Relaxed structures from a DFT study of the etch step (*Ge)(*GeH)(*Si)Si(OH) + HF(g) + HF(g) → (*Ge)(*GeH)SiF(OH) + *SiH + HF(g) (HF breaking the Si-Si back bond, with a second HF as the proton's relay) on Si0.5Ge0.5(100), with OH on each dimer's Si and H on its Ge, on alternate sides of the row

They can include metastable forms, forms that only their symmetry keeps from distorting, and reference structures, such as a clean host or a free molecule. Many lattices were held, and may come from another functional. Learned potentials proposed many of the starting structures, and made any amorphous part.

A slab (1 F, 28 Ge, 25 H, 4 O and 28 Si atoms), relaxed in r2SCAN+rVV10 with the first 32 atoms held:
86
Lattice="11.0667 0 0 0 11.0667 0 0 0 27.5" pbc="T T F"
H 3.598 0.842 6.015
H 9.121 0.841 6.005
H 4.704 1.916 6.021
H 10.257 1.954 6.036
H 0.807 3.582 6.037
H 6.372 3.599 6.017
H 1.93 4.685 6.029
H 7.483 4.721 6.046
H 9.133 6.326 6.044
H 3.584 6.371 6
H 4.724 7.489 6.036
H 10.237 7.505 6.044
H 0.831 9.102 6.049
H 6.342 9.119 6.042
H 1.928 10.234 6.017
H 7.467 10.225 6.018
Ge 2.767 0 6.959
Ge 8.3 0 6.959
Si 0 2.767 6.959
Ge 5.533 2.767 6.959
Ge 2.767 5.533 6.959
Si 8.3 5.533 6.959
Si 0 8.3 6.959
Si 5.533 8.3 6.959
Si 1.383 1.383 8.343
Ge 6.917 1.383 8.343
Si 4.15 4.15 8.343
Ge 9.683 4.15 8.343
Si 1.383 6.917 8.343
Si 6.917 6.917 8.343
Ge 4.15 9.683 8.343
Ge 9.683 9.683 8.343
Si 5.537 0.007 9.71
Si 2.727 2.81 9.684
Si 0.071 5.508 9.711
Ge 5.534 5.526 9.725
Ge 2.754 8.266 9.745
Si 8.262 8.296 9.68
Ge 11.065 0.043 9.764
Ge 8.323 2.74 9.794
Ge 4.122 1.409 11.024
Ge 9.677 6.895 10.985
Si 6.916 4.151 11.084
Si 1.397 9.69 11.055
Ge 6.912 9.696 11.119
Si 9.712 1.401 11.23
Si 1.391 4.129 11.163
Ge 4.164 6.902 11.23
Si 8.279 5.536 12.346
Ge 11.059 8.312 12.38
Si 2.756 11.047 12.352
Ge 5.536 2.788 12.459
Si 0.024 2.77 12.577
Si 5.531 8.365 12.566
Ge 8.337 11.044 12.622
Ge 2.766 5.477 12.69
Si 7.021 6.955 13.716
Si 1.401 1.248 13.791
Si 4.072 9.758 13.819
Ge 9.607 4.233 13.867
Si 9.757 9.593 13.916
Ge 6.831 1.368 13.97
Ge 1.282 6.967 13.962
Ge 4.206 4.024 14.11
H 6.12 6.018 14.451
Si 4.96 0.404 15.15
Ge 8.769 7.782 15.126
Ge 2.252 8.882 15.122
Si 0.464 10.584 15.074
Ge 3.17 2.073 15.159
Ge 7.899 3.152 15.247
Si 10.501 6.033 15.165
Si 5.87 4.346 15.874
H 8.293 8.173 16.544
H 2.705 2.358 16.606
H 8.514 2.637 16.569
H 2.665 8.559 16.58
O 11.061 11.035 16.601
O 10.83 5.485 16.695
O 5.964 5.747 16.74
O 5.262 11.044 16.721
H 6.005 10.452 16.877
F 5.349 3.291 16.997
H 0.585 0.567 17.071
H 0.198 6.101 17.293
H 5.855 5.609 17.687

A slab (1 F, 28 Ge, 25 H, 4 O and 28 Si atoms), relaxed in r2SCAN+rVV10 with the first 32 atoms held:
86
Lattice="11.0667 0 0 0 11.0667 0 0 0 27.5" pbc="T T F"
H 3.598 0.842 6.015
H 9.121 0.841 6.005
H 4.704 1.916 6.021
H 10.257 1.954 6.036
H 0.807 3.582 6.037
H 6.372 3.599 6.017
H 1.93 4.685 6.029
H 7.483 4.721 6.046
H 9.133 6.326 6.044
H 3.584 6.371 6
H 4.724 7.489 6.036
H 10.237 7.505 6.044
H 0.831 9.102 6.049
H 6.342 9.119 6.042
H 1.928 10.234 6.017
H 7.467 10.225 6.018
Ge 2.767 0 6.959
Ge 8.3 0 6.959
Si 0 2.767 6.959
Ge 5.533 2.767 6.959
Ge 2.767 5.533 6.959
Si 8.3 5.533 6.959
Si 0 8.3 6.959
Si 5.533 8.3 6.959
Si 1.383 1.383 8.343
Ge 6.917 1.383 8.343
Si 4.15 4.15 8.343
Ge 9.683 4.15 8.343
Si 1.383 6.917 8.343
Si 6.917 6.917 8.343
Ge 4.15 9.683 8.343
Ge 9.683 9.683 8.343
Si 5.536 0.011 9.708
Si 2.729 2.811 9.685
Si 0.071 5.509 9.713
Ge 5.533 5.524 9.725
Ge 2.753 8.265 9.745
Si 8.264 8.296 9.68
Ge 11.062 0.044 9.763
Ge 8.32 2.742 9.795
Ge 4.128 1.415 11.027
Ge 9.676 6.895 10.988
Si 6.915 4.152 11.088
Si 1.392 9.688 11.053
Ge 6.914 9.702 11.111
Si 9.708 1.401 11.228
Si 1.393 4.131 11.167
Ge 4.165 6.902 11.23
Si 8.268 5.544 12.348
Si 2.75 11.053 12.341
Ge 11.062 8.308 12.388
Ge 5.548 2.784 12.473
Si 0.015 2.776 12.571
Si 5.536 8.371 12.551
Ge 8.341 11.038 12.623
Ge 2.775 5.475 12.7
Si 7.011 6.967 13.717
Si 1.388 1.248 13.779
Si 4.069 9.759 13.794
Ge 9.608 4.249 13.86
Si 9.756 9.587 13.923
Ge 6.845 1.358 13.981
Ge 1.289 6.966 13.974
Ge 4.22 4.022 14.128
H 6.087 6.064 14.45
Si 4.978 0.373 15.14
Ge 3.179 2.05 15.127
Ge 8.759 7.783 15.136
Ge 2.256 8.891 15.117
Si 0.461 10.589 15.073
Si 10.507 6.048 15.172
Ge 7.93 3.134 15.256
Si 5.878 4.242 15.926
H 2.707 2.336 16.586
H 8.577 2.607 16.561
H 8.291 8.169 16.554
H 2.695 8.586 16.573
O 0.002 11.06 16.596
O 10.972 5.614 16.702
F 5.978 5.65 16.698
O 5.376 10.936 16.666
H 5.031 10.079 16.936
H 0.604 0.584 17.06
O 5.452 3.149 17.078
H 10.305 5.199 17.258
H 4.573 3.177 17.47
